Relaxed structures from a DFT study of Ag on Mo's site at the 1/2⟨111⟩ edge dislocation in Mo (Im-3m)

They can include metastable forms and reference structures, such as a clean host or a free molecule. Learned potentials proposed many of the starting structures, and made any amorphous part.

The defect in the dipole's cell (AgMo608), relaxed in PBEsol with the first 429 atoms held:
609
Lattice="39.4671 0 0 0.48 30.9928 -2.5555 0 0 7.6665" pbc="T T T"
Mo 0.737 15.525 -1.279
Mo 19.166 15.548 -1.276
Mo 3.352 15.666 -1.283
Mo 16.553 15.688 -1.271
Mo 5.978 15.79 -1.285
Mo 13.926 15.808 -1.269
Mo 8.623 15.868 -1.281
Mo 11.278 15.875 -1.274
Mo 19.305 20.083 -1.265
Mo 3.249 20.169 -1.292
Mo 16.651 20.191 -1.264
Mo 5.921 20.255 -1.288
Mo 8.605 20.305 -1.281
Mo 11.294 20.31 -1.274
Mo 13.979 20.27 -1.267
Mo 19.516 24.539 -1.283
Mo 3.116 24.606 -1.279
Mo 16.776 24.633 -1.279
Mo 5.853 24.684 -1.278
Mo 8.585 24.732 -1.278
Mo 11.314 24.739 -1.277
Mo 14.043 24.704 -1.277
Mo 19.711 28.874 -1.284
Mo 2.982 28.958 -1.275
Mo 16.897 29.002 -1.282
Mo 5.782 29.067 -1.276
Mo 8.563 29.141 -1.276
Mo 14.105 29.103 -1.283
Mo 11.332 29.156 -1.281
Mo 7.921 9.15 -0.061
Mo 0.536 0.027 -0.001
Mo 17.433 0.123 -0.001
Mo 3.369 0.162 -0.002
Mo 6.193 0.287 -0.003
Mo 14.602 0.259 -0.001
Mo 8.998 0.365 -0.001
Mo 11.792 0.355 -0.001
Mo 26 4.092 0.002
Mo 28.751 4.053 -0.001
Mo 31.499 4.063 -0.003
Mo 34.255 4.121 -0.004
Mo 23.237 4.174 0.003
Mo 37.024 4.211 -0.005
Mo 0.342 4.321 -0.009
Mo 20.457 4.281 0.006
Mo 3.151 4.448 -0.015
Mo 17.654 4.41 0.012
Mo 6.005 4.602 -0.018
Mo 14.806 4.567 0.015
Mo 11.882 4.737 0
Mo 8.942 4.756 -0.001
Mo 26.061 8.509 -0.007
Mo 28.769 8.474 -0.003
Mo 31.477 8.481 0.001
Mo 34.185 8.527 0.005
Mo 23.36 8.578 -0.009
Mo 36.887 8.604 0.007
Mo 20.668 8.673 -0.008
Mo 39.581 8.703 0.005
Mo 2.783 8.817 0
Mo 17.996 8.785 -0.003
Mo 15.368 8.926 0.015
Mo 5.402 8.957 -0.021
Mo 10.372 9.237 0.008
Mo 28.786 12.909 -0.006
Mo 31.459 12.915 0.003
Mo 26.12 12.958 -0.013
Mo 34.122 12.977 0.009
Mo 23.472 13.054 -0.015
Mo 36.768 13.08 0.011
Mo 20.845 13.179 -0.012
Mo 39.395 13.207 0.009
Mo 2.541 13.349 0.006
Mo 18.233 13.32 -0.008
Mo 5.145 13.5 0.004
Mo 15.631 13.474 -0.004
Mo 7.76 13.626 0.002
Mo 13.021 13.609 -0.001
Mo 10.391 13.67 0
Mo 20.969 17.727 0.007
Mo 2.426 17.883 -0.013
Mo 18.353 17.864 0.012
Mo 5.066 17.995 -0.012
Mo 15.719 17.981 0.014
Mo 7.724 18.072 -0.007
Mo 10.396 18.096 0.002
Mo 13.065 18.064 0.01
Mo 15.813 22.448 0.007
Mo 18.508 22.36 0.006
Mo 4.986 22.452 -0.007
Mo 7.693 22.509 -0.004
Mo 10.401 22.529 0.001
Mo 13.109 22.507 0.004
Mo 18.688 26.756 -0.007
Mo 4.898 26.854 0.002
Mo 7.657 26.924 0.001
Mo 10.407 26.95 0
Mo 13.156 26.926 -0.003
Mo 15.914 26.857 -0.004
Mo 21.696 30.924 -0.001
Mo 12.836 9.119 0.058
Mo 4.847 6.682 1.25
Mo 7.726 6.818 1.226
Mo 22.242 2.038 1.281
Mo 38.969 2.127 1.272
Mo 19.421 2.17 1.283
Mo 2.33 2.26 1.269
Mo 16.58 2.319 1.285
Mo 5.179 2.408 1.269
Mo 8.033 2.543 1.271
Mo 13.721 2.477 1.281
Mo 10.875 2.571 1.279
Mo 25.12 6.316 1.276
Mo 27.85 6.268 1.276
Mo 30.578 6.262 1.276
Mo 33.309 6.298 1.277
Mo 22.385 6.396 1.278
Mo 36.044 6.367 1.277
Mo 19.643 6.496 1.283
Mo 38.785 6.46 1.275
Mo 2.066 6.567 1.267
Mo 16.886 6.612 1.296
Mo 14.068 6.742 1.31
Mo 11.056 6.852 1.3
Mo 27.882 10.699 1.27
Mo 30.571 10.69 1.277
Mo 33.258 10.725 1.284
Mo 22.534 10.842 1.262
Mo 25.2 10.752 1.264
Mo 35.934 10.801 1.29
Mo 38.594 10.906 1.29
Mo 1.764 11.03 1.288
Mo 19.887 10.957 1.265
Mo 17.268 11.093 1.27
Mo 4.369 11.178 1.281
Mo 14.681 11.264 1.281
Mo 6.945 11.353 1.271
Mo 12.107 11.42 1.286
Mo 9.524 11.462 1.274
Mo 22.646 15.356 1.27
Mo 38.463 15.43 1.279
Mo 20.036 15.499 1.276
Mo 1.608 15.573 1.275
Mo 17.425 15.642 1.284
Mo 4.225 15.71 1.271
Mo 6.857 15.822 1.271
Mo 14.804 15.772 1.287
Mo 9.509 15.879 1.276
Mo 12.163 15.86 1.284
Mo 20.184 20.042 1.288
Mo 4.138 20.201 1.263
Mo 14.872 20.248 1.29
Mo 17.538 20.157 1.291
Mo 6.814 20.276 1.27
Mo 9.502 20.311 1.276
Mo 12.19 20.302 1.284
Mo 4.029 24.635 1.277
Mo 17.689 24.604 1.276
Mo 6.765 24.704 1.276
Mo 9.495 24.739 1.278
Mo 12.223 24.732 1.278
Mo 14.953 24.684 1.278
Mo 20.653 28.828 1.27
Mo 3.917 28.997 1.28
Mo 17.833 28.961 1.272
Mo 6.712 29.097 1.28
Mo 12.255 29.145 1.275
Mo 15.033 29.074 1.272
Mo 9.486 29.154 1.278
Mo 37.95 4.246 2.55
Mo 1.275 4.361 2.545
Mo 4.096 4.495 2.539
Mo 6.971 4.659 2.537
Mo 26.964 8.493 2.55
Mo 21.564 8.639 2.547
Mo 24.26 8.552 2.547
Mo 6.254 9.014 2.521
Mo 8.748 9.203 2.507
Mo 27.007 12.936 2.544
Mo 24.353 13.019 2.54
Mo 21.718 13.135 2.542
Mo 19.102 13.271 2.546
Mo 0.676 17.796 2.544
Mo 3.303 17.923 2.542
Mo 5.95 18.025 2.544
Mo 3.185 22.398 2.547
Mo 5.887 22.475 2.549
Mo 19.617 26.718 2.547
Mo 1.48 0.072 2.554
Mo 18.378 0.075 2.554
Mo 4.312 0.206 2.554
Mo 15.544 0.216 2.554
Mo 7.13 0.321 2.553
Mo 12.727 0.331 2.556
Mo 9.93 0.373 2.554
Mo 24.16 4.143 2.558
Mo 26.917 4.074 2.557
Mo 29.666 4.051 2.554
Mo 32.417 4.078 2.552
Mo 35.176 4.148 2.552
Mo 21.386 4.243 2.561
Mo 18.592 4.365 2.566
Mo 15.761 4.51 2.57
Mo 12.871 4.684 2.567
Mo 9.923 4.78 2.555
Mo 29.671 8.472 2.554
Mo 32.38 8.492 2.558
Mo 35.087 8.55 2.561
Mo 37.787 8.635 2.562
Mo 1.008 8.739 2.56
Mo 18.882 8.746 2.551
Mo 3.665 8.86 2.552
Mo 16.235 8.876 2.562
Mo 13.665 9.045 2.599
Mo 11.18 9.222 2.593
Mo 29.677 12.905 2.552
Mo 32.348 12.93 2.561
Mo 35.006 13.008 2.566
Mo 37.646 13.12 2.566
Mo 0.801 13.253 2.564
Mo 3.409 13.399 2.561
Mo 16.498 13.422 2.551
Mo 6.015 13.547 2.559
Mo 13.892 13.569 2.553
Mo 8.635 13.652 2.557
Mo 11.269 13.661 2.556
Mo 21.838 17.679 2.562
Mo 19.227 17.82 2.566
Mo 16.6 17.945 2.569
Mo 13.952 18.041 2.567
Mo 8.614 18.086 2.55
Mo 11.287 18.092 2.56
Mo 19.405 22.326 2.561
Mo 16.712 22.421 2.562
Mo 8.596 22.52 2.553
Mo 11.304 22.526 2.557
Mo 14.012 22.491 2.56
Mo 3.05 26.791 2.558
Mo 16.837 26.826 2.55
Mo 5.819 26.882 2.557
Mo 8.574 26.938 2.556
Mo 11.323 26.948 2.554
Mo 14.074 26.907 2.552
Mo 22.642 30.876 2.555
Mo 23.177 1.997 3.836
Mo 37.092 2.045 3.829
Mo 20.364 2.124 3.837
Mo 0.443 2.17 3.827
Mo 3.277 2.308 3.824
Mo 17.53 2.267 3.84
Mo 14.674 2.425 3.839
Mo 6.132 2.458 3.825
Mo 8.98 2.568 3.826
Mo 11.822 2.555 3.837
Mo 26.031 6.296 3.831
Mo 28.759 6.262 3.831
Mo 31.488 6.269 3.831
Mo 34.22 6.318 3.832
Mo 23.297 6.366 3.832
Mo 36.957 6.397 3.832
Mo 0.233 6.494 3.828
Mo 20.558 6.461 3.835
Mo 2.987 6.605 3.816
Mo 17.809 6.572 3.845
Mo 5.788 6.724 3.801
Mo 8.73 6.847 3.791
Mo 26.093 10.73 3.821
Mo 28.778 10.691 3.827
Mo 31.467 10.697 3.834
Mo 34.152 10.747 3.842
Mo 23.421 10.809 3.817
Mo 36.823 10.834 3.845
Mo 20.767 10.916 3.819
Mo 39.476 10.945 3.845
Mo 18.138 11.045 3.824
Mo 2.636 11.076 3.842
Mo 5.231 11.236 3.833
Mo 15.54 11.203 3.832
Mo 7.805 11.399 3.826
Mo 12.967 11.376 3.841
Mo 10.387 11.468 3.835
Mo 23.518 15.311 3.824
Mo 20.905 15.451 3.829
Mo 39.334 15.478 3.833
Mo 2.48 15.62 3.828
Mo 18.296 15.595 3.837
Mo 15.679 15.732 3.841
Mo 5.101 15.752 3.825
Mo 7.739 15.848 3.828
Mo 13.045 15.837 3.841
Mo 10.394 15.881 3.835
Mo 21.06 19.999 3.843
Mo 2.362 20.134 3.819
Mo 18.423 20.121 3.846
Mo 5.028 20.23 3.821
Mo 15.762 20.221 3.846
Mo 7.709 20.293 3.827
Mo 10.398 20.313 3.834
Mo 13.085 20.288 3.841
Mo 18.602 24.572 3.83
Mo 4.942 24.661 3.832
Mo 7.675 24.72 3.832
Mo 10.405 24.741 3.833
Mo 13.133 24.72 3.833
Mo 15.864 24.66 3.832
Mo 2.045 28.918 3.836
Mo 18.771 28.919 3.827
Mo 4.851 29.034 3.835
Mo 15.964 29.04 3.828
Mo 7.638 29.122 3.835
Mo 13.179 29.128 3.829
Mo 10.409 29.159 3.832
Mo 15.018 6.695 3.86
Mo 12.106 6.833 3.881
Mo 19.324 0.027 5.11
Mo 2.425 0.117 5.11
Mo 5.254 0.248 5.109
Mo 16.488 0.17 5.109
Mo 8.065 0.348 5.109
Mo 13.663 0.298 5.111
Mo 10.86 0.369 5.109
Mo 25.081 4.116 5.113
Mo 27.834 4.061 5.111
Mo 30.582 4.054 5.108
Mo 33.335 4.097 5.107
Mo 22.313 4.207 5.115
Mo 36.099 4.179 5.106
Mo 19.526 4.322 5.119
Mo 38.878 4.283 5.103
Mo 2.211 4.403 5.099
Mo 5.047 4.546 5.093
Mo 16.71 4.458 5.126
Mo 13.843 4.626 5.127
Mo 7.948 4.712 5.099
Mo 10.895 4.772 5.108
Mo 25.16 8.528 5.103
Mo 27.866 8.482 5.106
Mo 30.574 8.474 5.11
Mo 33.283 8.508 5.114
Mo 22.462 8.607 5.102
Mo 35.988 8.576 5.117
Mo 19.774 8.708 5.104
Mo 38.685 8.668 5.117
Mo 1.898 8.776 5.114
Mo 17.114 8.829 5.112
Mo 4.54 8.907 5.101
Mo 14.512 8.981 5.139
Mo 7.095 9.082 5.061
Mo 9.574 9.234 5.087
Mo 27.895 12.919 5.101
Mo 30.568 12.907 5.111
Mo 25.235 12.986 5.096
Mo 33.236 12.951 5.118
Mo 35.888 13.042 5.121
Mo 22.594 13.093 5.096
Mo 19.972 13.224 5.099
Mo 38.521 13.163 5.121
Mo 1.672 13.3 5.119
Mo 4.277 13.45 5.115
Mo 17.365 13.37 5.104
Mo 14.762 13.523 5.107
Mo 6.886 13.59 5.114
Mo 12.146 13.64 5.111
Mo 9.513 13.667 5.112
Mo 1.55 17.84 5.099
Mo 20.099 17.774 5.12
Mo 17.478 17.906 5.124
Mo 4.184 17.96 5.098
Mo 14.837 18.013 5.123
Mo 6.836 18.051 5.101
Mo 9.504 18.094 5.109
Mo 12.177 18.081 5.118
Mo 20.299 22.291 5.116
Mo 4.085 22.426 5.103
Mo 17.611 22.392 5.118
Mo 6.79 22.494 5.105
Mo 9.499 22.527 5.11
Mo 12.207 22.519 5.113
Mo 14.913 22.471 5.117
Mo 20.548 26.677 5.101
Mo 3.974 26.824 5.113
Mo 17.761 26.792 5.105
Mo 6.739 26.905 5.112
Mo 9.491 26.947 5.111
Mo 12.239 26.94 5.108
Mo 14.993 26.884 5.107
Mo 20.75 30.972 5.11
Mo 12.011 9.179 5.168
Mo 6.746 6.771 6.35
Mo 24.11 1.959 6.391
Mo 21.304 2.08 6.392
Mo 38.03 2.085 6.383
Mo 1.385 2.214 6.382
Mo 18.477 2.218 6.394
Mo 4.227 2.357 6.38
Mo 15.628 2.372 6.396
Mo 7.084 2.505 6.384
Mo 12.77 2.521 6.391
Mo 9.927 2.575 6.386
Mo 24.209 6.34 6.387
Mo 26.94 6.28 6.386
Mo 29.668 6.26 6.387
Mo 32.398 6.281 6.387
Mo 35.132 6.341 6.387
Mo 21.472 6.427 6.389
Mo 37.871 6.428 6.387
Mo 1.149 6.53 6.381
Mo 18.727 6.533 6.397
Mo 3.913 6.644 6.367
Mo 15.956 6.653 6.412
Mo 13.098 6.794 6.433
Mo 9.837 6.851 6.375
Mo 26.987 10.712 6.378
Mo 29.674 10.688 6.385
Mo 32.363 10.709 6.392
Mo 24.31 10.779 6.374
Mo 35.044 10.772 6.399
Mo 21.649 10.878 6.373
Mo 37.71 10.868 6.401
Mo 0.888 10.987 6.401
Mo 19.011 11 6.377
Mo 3.505 11.125 6.396
Mo 16.403 11.146 6.383
Mo 6.089 11.297 6.385
Mo 13.826 11.325 6.396
Mo 8.665 11.438 6.381
Mo 11.248 11.452 6.396
Mo 24.392 15.267 6.378
Mo 21.775 15.403 6.383
Mo 29.703 19.548 -1.286
Mo 27.121 19.635 -1.287
Mo 32.286 19.594 -1.26
Mo 34.863 19.737 -1.272
Mo 24.544 19.807 -1.276
Mo 37.451 19.917 -1.284
Mo 21.939 19.954 -1.269
Mo 0.602 20.057 -1.291
Mo 27.883 24.176 -1.34
Ag 31.141 24.166 -1.324
Mo 25.039 24.311 -1.309
Mo 22.258 24.424 -1.29
Mo 37.072 24.394 -1.261
Mo 39.841 24.509 -1.274
Mo 31.078 28.432 -1.283
Mo 28.23 28.464 -1.298
Mo 33.929 28.527 -1.269
Mo 25.378 28.595 -1.291
Mo 22.534 28.737 -1.288
Mo 36.783 28.684 -1.273
Mo 39.626 28.83 -1.275
Mo 34.281 24.247 -1.239
Mo 28.806 17.343 0.002
Mo 31.44 17.345 0
Mo 26.184 17.44 0.002
Mo 34.065 17.441 0
Mo 23.578 17.582 0.004
Mo 36.672 17.591 -0.004
Mo 39.276 17.747 -0.009
Mo 28.936 21.782 -0.038
Mo 31.398 21.801 0.041
Mo 26.44 21.974 -0.033
Mo 23.848 22.128 -0.006
Mo 36.431 22.125 0.009
Mo 21.193 22.25 0.003
Mo 39.074 22.266 -0.006
Mo 2.288 22.368 -0.007
Mo 30.066 26.29 0.04
Mo 33.035 26.291 -0.005
Mo 27.15 26.354 -0.029
Mo 24.291 26.502 -0.021
Mo 35.96 26.492 0.013
Mo 21.476 26.635 -0.013
Mo 38.79 26.637 0.006
Mo 2.122 26.757 0.004
Mo 30.142 30.625 -0.007
Mo 27.341 30.68 -0.004
Mo 32.938 30.671 -0.004
Mo 24.522 30.794 -0.002
Mo 35.757 30.787 -0.003
Mo 38.589 30.926 -0.003
Mo 33.872 21.945 0.056
Mo 28.89 24.162 1.208
Mo 25.972 24.271 1.243
Mo 30.588 1.847 1.274
Mo 25.04 1.931 1.278
Mo 27.82 1.859 1.278
Mo 33.361 1.9 1.272
Mo 36.153 2.001 1.274
Mo 27.909 15.145 1.269
Mo 30.563 15.121 1.279
Mo 25.269 15.232 1.268
Mo 33.214 15.175 1.284
Mo 35.849 15.286 1.286
Mo 30.566 19.528 1.277
Mo 27.979 19.592 1.267
Mo 33.143 19.629 1.291
Mo 25.405 19.753 1.276
Mo 35.723 19.802 1.282
Mo 22.81 19.907 1.284
Mo 38.321 19.968 1.268
Mo 1.482 20.097 1.263
Mo 35.216 24.304 1.308
Mo 23.177 24.387 1.257
Mo 38.003 24.433 1.289
Mo 1.287 24.545 1.28
Mo 20.428 24.5 1.271
Mo 29.175 28.437 1.27
Mo 32.032 28.444 1.28
Mo 26.329 28.547 1.264
Mo 34.87 28.567 1.274
Mo 23.482 28.69 1.267
Mo 37.734 28.735 1.282
Mo 1.1 28.874 1.281
Mo 32.337 24.12 1.366
Mo 29.758 21.743 2.518
Mo 27.279 21.916 2.512
Mo 24.719 22.08 2.542
Mo 0.496 22.301 2.549
Mo 31.084 26.206 2.545
Mo 28.116 26.297 2.539
Mo 25.237 26.456 2.534
Mo 22.41 26.592 2.54
Mo 31.071 30.625 2.55
Mo 29.683 17.332 2.556
Mo 27.055 17.401 2.558
Mo 32.317 17.365 2.558
Mo 24.446 17.534 2.558
Mo 34.935 17.489 2.553
Mo 37.538 17.646 2.55
Mo 32.203 21.812 2.631
Mo 34.702 22.023 2.587
Mo 22.082 22.211 2.556
Mo 37.303 22.179 2.558
Mo 34.045 26.367 2.557
Mo 36.909 26.546 2.565
Mo 39.727 26.681 2.562
Mo 28.273 30.659 2.551
Mo 33.876 30.707 2.55
Mo 25.464 30.751 2.554
Mo 36.698 30.832 2.551
Mo 39.536 30.973 2.554
Mo 29.856 24.089 3.724
Mo 28.743 1.849 3.832
Mo 25.967 1.903 3.833
Mo 31.51 1.858 3.828
Mo 34.288 1.928 3.829
Mo 28.793 15.128 3.829
Mo 31.448 15.132 3.836
Mo 26.147 15.197 3.823
Mo 34.095 15.208 3.843
Mo 36.723 15.331 3.84
Mo 31.426 19.548 3.845
Mo 28.844 19.558 3.826
Mo 26.264 19.694 3.825
Mo 34.004 19.683 3.846
Mo 23.678 19.858 3.837
Mo 36.584 19.865 3.83
Mo 39.192 20.014 3.822
Mo 26.918 24.228 3.784
Mo 24.099 24.347 3.808
Mo 21.344 24.464 3.823
Mo 38.922 24.474 3.843
Mo 2.202 24.576 3.833
Mo 30.118 28.424 3.817
Mo 27.289 28.494 3.826
Mo 32.981 28.484 3.827
Mo 24.429 28.642 3.822
Mo 35.832 28.63 3.837
Mo 21.592 28.784 3.825
Mo 38.68 28.784 3.837
Mo 33.292 24.217 3.884
Mo 36.148 24.352 3.851
Mo 30.562 17.334 5.114
Mo 27.93 17.369 5.113
Mo 33.192 17.399 5.112
Mo 25.314 17.483 5.113
Mo 35.804 17.54 5.108
Mo 22.711 17.632 5.116
Mo 38.407 17.696 5.104
Mo 28.101 21.846 5.053
Mo 30.542 21.773 5.126
Mo 25.581 22.028 5.089
Mo 35.557 22.076 5.128
Mo 22.965 22.171 5.109
Mo 38.184 22.225 5.109
Mo 1.39 22.336 5.103
Mo 29.138 26.243 5.101
Mo 32.114 26.342 5.05
Mo 26.193 26.401 5.088
Mo 35.008 26.438 5.125
Mo 23.349 26.547 5.094
Mo 37.851 26.593 5.121
Mo 1.193 26.721 5.116
Mo 29.209 30.637 5.106
Mo 32.003 30.643 5.108
Mo 26.402 30.714 5.108
Mo 34.812 30.742 5.107
Mo 23.579 30.836 5.11
Mo 37.644 30.88 5.107
Mo 33.024 21.886 5.178
Mo 29.667 1.843 6.387
Mo 26.897 1.875 6.388
Mo 32.435 1.877 6.383
Mo 35.222 1.965 6.384
Mo 29.678 15.12 6.386
Mo 32.332 15.149 6.394
Mo 27.026 15.166 6.38
Mo 34.974 15.244 6.397
Mo 37.594 15.379 6.393
